Relaxed structures from a DFT study of the aqueous cleavage of the Si-O bond of Si(C2H5)(OH)2-OSiH3 (a cluster model of a low-k film or a silane's monolayer) by HF with H3O⁺; 3 further explicit waters, its parts already together

They can include metastable forms and fragments. Learned potentials proposed many of the starting structures.

The reactants' complex (2 C, 1 F, 20 H, 7 O and 2 Si atoms, charge +1, singlet), relaxed in B3LYP-D4 in a continuum of water:
32
pbc="F F F"
C -2.328 2.135 -1.636
C -0.797 2.257 -1.732
Si 0.129 0.916 -0.871
O -0.207 -0.577 -1.542
O -0.363 0.773 0.689
O 1.737 1.169 -0.926
Si 3.277 0.608 -0.751
F -2.455 -2.535 1.227
O 1.383 -0.045 2.557
O 1.692 -2.518 1.412
O -2.721 -0.194 1.457
O -0.284 -2.75 -0.132
H -2.686 1.189 -2.074
H -2.669 2.163 -0.589
H -2.827 2.959 -2.17
H -0.476 2.258 -2.789
H -0.457 3.22 -1.313
H -0.069 -0.715 -2.493
H 0.284 0.497 1.392
H 3.721 0.825 0.646
H 3.328 -0.84 -1.067
H 4.151 1.36 -1.68
H -2.604 -1.475 1.325
H 2.52 -2.538 0.905
H 2.18 0.505 2.636
H 1.012 -0.089 3.454
H 1.661 -1.627 1.841
H 0.536 -2.664 0.516
H -3.405 0.148 0.858
H -1.861 0.221 1.16
H -1.129 -2.711 0.414
H -0.274 -1.925 -0.722

The products' complex (2 C, 1 F, 20 H, 7 O and 2 Si atoms, charge +1, singlet), relaxed in B3LYP-D4 in a continuum of water:
32
pbc="F F F"
C 0.591 -3.627 1.355
C 0.245 -2.159 1.654
Si 1.498 -0.932 1.085
O 1.961 -1.058 -0.475
O 0.948 0.572 1.443
O -0.082 -0.368 -2.088
Si -1.571 -1.103 -2.086
F 2.888 -1.167 1.89
O 1.972 2.685 0.102
O 0.057 2.313 -1.778
O -2.149 2.451 -0.497
O -1.725 1.024 1.471
H -0.198 -4.303 1.72
H 0.703 -3.8 0.273
H 1.535 -3.927 1.838
H 0.095 -2.006 2.738
H -0.716 -1.886 1.182
H 1.264 -0.853 -1.149
H 1.956 3.54 0.562
H -2.415 -0.577 -3.187
H -1.31 -2.547 -2.279
H -2.27 -0.888 -0.795
H -1.979 1.83 0.376
H -2.131 0.155 1.316
H 1.362 1.361 1.002
H 2.894 2.563 -0.181
H 0.169 2.879 -2.559
H 0.806 2.521 -1.161
H -1.275 2.471 -1.038
H -2.344 3.358 -0.202
H -0.746 0.854 1.504
H -0.034 0.623 -2.038

An intermediate (2 C, 1 F, 20 H, 7 O and 2 Si atoms, charge +1, singlet), relaxed in B3LYP-D4 in a continuum of water:
32
pbc="F F F"
C 2.669 0.303 -1.683
C 1.382 1.142 -1.779
Si -0.149 0.157 -1.371
O -0.012 -1.294 -0.508
O -0.195 1.015 0.429
O -1.669 0.789 -1.523
Si -2.908 0.662 -2.601
F -0.213 -0.683 -2.859
O -0.79 -1.632 3.412
O -2.275 0.129 1.923
O 1.122 -1.683 1.749
O 2.108 0.75 1.923
H 3.554 0.892 -1.973
H 2.838 -0.064 -0.658
H 2.629 -0.58 -2.341
H 1.461 2.03 -1.134
H 1.26 1.514 -2.811
H 0.018 -2.082 -1.074
H 0.629 0.987 0.972
H -2.507 1.164 -3.938
H -4.021 1.492 -2.084
H -3.366 -0.744 -2.723
H -0.946 0.72 1.01
H 0.667 -1.564 0.835
H -1.246 -2.482 3.525
H -1.434 -1.039 2.952
H -2.916 -0.299 1.331
H -2.78 0.815 2.389
H 1.614 -0.82 1.901
H 0.356 -1.714 2.452
H 2.175 1.178 2.792
H 2.944 0.939 1.466

An intermediate (2 C, 1 F, 20 H, 7 O and 2 Si atoms, charge +1, singlet), relaxed in B3LYP-D4 in a continuum of water:
32
pbc="F F F"
C -1.252 0.467 -2.11
C -1.906 0.955 -0.804
Si -0.651 1.458 0.477
O -1.027 2.075 1.97
O 0.988 0.97 0.204
O -0.791 -0.251 1.393
Si -0.566 -0.535 3.045
F -0.274 2.96 -0.202
O 0.995 -2.875 -1.266
O -1.328 -2.33 0.068
O 2.039 -1.25 0.663
O 2.701 2.258 -1.188
H -0.637 -0.432 -1.943
H -0.595 1.236 -2.546
H -2.013 0.213 -2.866
H -2.585 0.185 -0.408
H -2.525 1.844 -1.011
H -0.936 3.036 2.057
H 1.633 1.54 -0.353
H 0.652 0.164 3.494
H -1.752 -0.101 3.811
H -0.399 -2.001 3.163
H 3.003 -1.18 0.572
H 1.071 -2.529 -2.17
H 1.283 -3.801 -1.319
H -0.544 -2.571 -0.485
H -2.048 -2.159 -0.559
H -1.011 -1.088 0.812
H 1.408 0.029 0.412
H 1.746 -1.878 -0.043
H 2.954 3.11 -0.796
H 2.366 2.48 -2.072
